Relaxed surfaces of V4SiC2 (Cmcm)

Miller indices refer to the conventional cell with roughly a = 3.1 Å, b = 9.8 Å, c = 10.4 Å. A slab's termination, or an adsorbate's site, needn't be the most stable one. Unless it was free, the lattice is the bulk crystal's, which may come from another functional.

A (130) slab (20 C, 10 Si and 40 V atoms), relaxed in r2SCAN:
70
Lattice="6.666 0 0 0 10.282 0 0 0 24.8657" pbc="T T F"
Si 6.343 7.711 7.143
C 2.428 5.737 7.744
V 4.384 6.235 7.702
V 2.077 7.711 7.666
V 4.384 9.188 7.702
C 2.428 9.686 7.744
C 5.098 0.69 8.09
C 5.098 4.451 8.09
V 0.402 5.193 8.129
V 0.402 10.23 8.129
Si 1.21 2.57 8.322
V 3.175 1.109 8.489
V 3.175 4.032 8.489
V 5.513 2.57 8.612
Si 4.253 7.711 9.537
V 6.651 7.711 9.643
V 2.324 6.232 9.789
V 2.324 9.191 9.789
C 0.361 5.75 10.012
C 0.361 9.673 10.012
V 5.012 5.155 10.24
V 5.012 10.268 10.24
C 3.027 0.659 10.427
C 3.027 4.482 10.427
V 1.089 1.15 10.673
V 1.089 3.991 10.673
V 3.45 2.57 10.797
Si 5.824 2.57 10.957
Si 2.192 7.711 11.71
V 4.58 7.711 11.875
V 0.242 6.241 11.953
V 0.242 9.182 11.953
C 4.956 5.77 12.232
C 4.956 9.653 12.232
V 2.959 0 12.433
V 2.959 5.141 12.433
C 0.961 0.629 12.634
C 0.961 4.512 12.634
V 5.675 1.1 12.913
V 5.675 4.041 12.913
V 1.337 2.57 12.99
Si 3.725 2.57 13.156
Si 0.093 7.711 13.909
V 2.467 7.711 14.069
V 4.829 6.291 14.193
V 4.829 9.132 14.193
C 2.891 5.8 14.439
C 2.891 9.623 14.439
V 0.905 0.014 14.626
V 0.905 5.127 14.626
C 5.556 0.609 14.854
C 5.556 4.532 14.854
V 3.593 1.091 15.077
V 3.593 4.05 15.077
V 5.932 2.57 15.222
Si 1.664 2.57 15.329
V 0.404 7.711 16.254
V 2.742 6.25 16.376
V 2.742 9.173 16.376
Si 4.707 7.711 16.544
V 5.516 0.052 16.737
V 5.516 5.089 16.737
C 0.819 5.831 16.776
C 0.819 9.592 16.776
C 3.489 0.596 17.121
C 3.489 4.545 17.121
V 1.533 1.094 17.163
V 3.84 2.57 17.2
V 1.533 4.047 17.163
Si 6.24 2.57 17.723

A (001) slab (8 C, 4 Si and 16 V atoms), relaxed in r2SCAN with the first 14 atoms held:
28
Lattice="3.0364 0 0 1.5182 4.8673 0 0 0 33.6631" pbc="T T F"
Si 3.036 1.052 12.421
V 3.036 4.072 12.421
V 1.518 2.304 13.882
C 3.036 3.546 14.365
V 0 0 14.991
C 1.518 1.321 15.618
V 3.036 2.563 16.101
V 1.518 0.796 17.562
Si 1.518 3.816 17.562
V 3.036 2.563 19.023
C 1.518 1.321 19.506
V 0 0 20.132
C 3.036 3.546 20.759
V 1.518 2.304 21.242
Si 1.518 3.738 7.124
V 1.518 0.701 7.48
V 3.036 2.58 8.687
C 1.518 1.328 9.263
V 0 0 9.912
C 3.036 3.549 10.469
V 1.518 2.306 10.956
Si 3.036 1.057 22.697
V 3.036 4.068 22.723
V 1.518 2.315 24.149
C 3.036 3.56 24.666
V 3.036 0.06 25.127
C 1.518 1.28 25.993
V 3.036 2.495 26.303

A (131) slab (20 C, 10 Si and 40 V atoms), relaxed in r2SCAN with the first 27 atoms held:
70
Lattice="6.666 0 0 2.0747 10.5183 0 0 0 25.2237" pbc="T T F"
V 2.517 9.116 10.752
C 7.18 9.685 11.086
V 5.237 10.103 11.442
V 4.388 4.806 11.615
Si 6.34 6.288 11.676
V 5.49 0.992 11.847
V 7.108 3.623 11.836
C 2.444 4.279 11.767
V 2.06 6.255 11.826
C 5.106 2.968 11.905
Si 1.21 0.959 11.997
V 3.162 2.441 12.058
V 4.388 7.662 12.23
C 2.444 8.08 12.587
V 7.108 8.649 12.92
C 5.106 9.218 13.253
V 3.162 9.635 13.609
V 2.313 4.339 13.782
Si 4.265 5.82 13.843
C 7.036 3.812 13.935
V 3.415 0.524 14.014
V 5.033 3.156 14.003
V 6.652 5.788 13.993
C 3.031 2.5 14.072
Si 5.801 0.492 14.164
V 1.087 1.973 14.225
V 2.313 7.195 14.398
Si 3.838 7.296 7.189
C 2.661 3.972 7.424
C 6.609 5.243 7.384
V 1.888 5.768 7.432
Si 5.537 2.022 7.487
V 3.176 2.178 7.643
V 4.607 4.662 7.662
V 6.206 7.164 7.706
V 0.734 3.481 7.796
V 1.837 8.557 8.015
C 6.557 9.046 8.192
V 4.548 9.507 8.713
C 2.579 10.147 8.806
V 5.224 0.049 9.223
V 6.509 5.261 9.5
V 0.872 1.417 9.555
C 4.542 4.755 9.623
V 4.146 6.725 9.645
Si 1.754 6.772 9.55
V 2.521 4.12 9.704
Si 3.264 1.39 9.813
C 7.181 3.417 9.764
V 5.228 2.892 9.884
V 6.478 8.122 10.106
C 4.516 8.549 10.417
C 7.044 7.631 14.74
V 5.025 8.128 15.015
C 3.037 8.798 15.435
V 6.896 3.893 15.916
V 7.702 9.212 15.852
V 3.011 2.704 16.034
V 1.359 0.163 16.074
V 4.562 5.331 16.117
C 4.978 3.396 16.235
V 5.726 1.602 16.255
C 1.004 2.094 16.317
Si 2.201 5.238 16.357
V 6.89 6.641 16.453
Si 3.717 0.265 16.557
V 2.949 7.585 16.94
C 4.98 7.067 16.999
C 7.66 8.135 17.51
V 5.841 8.651 17.699
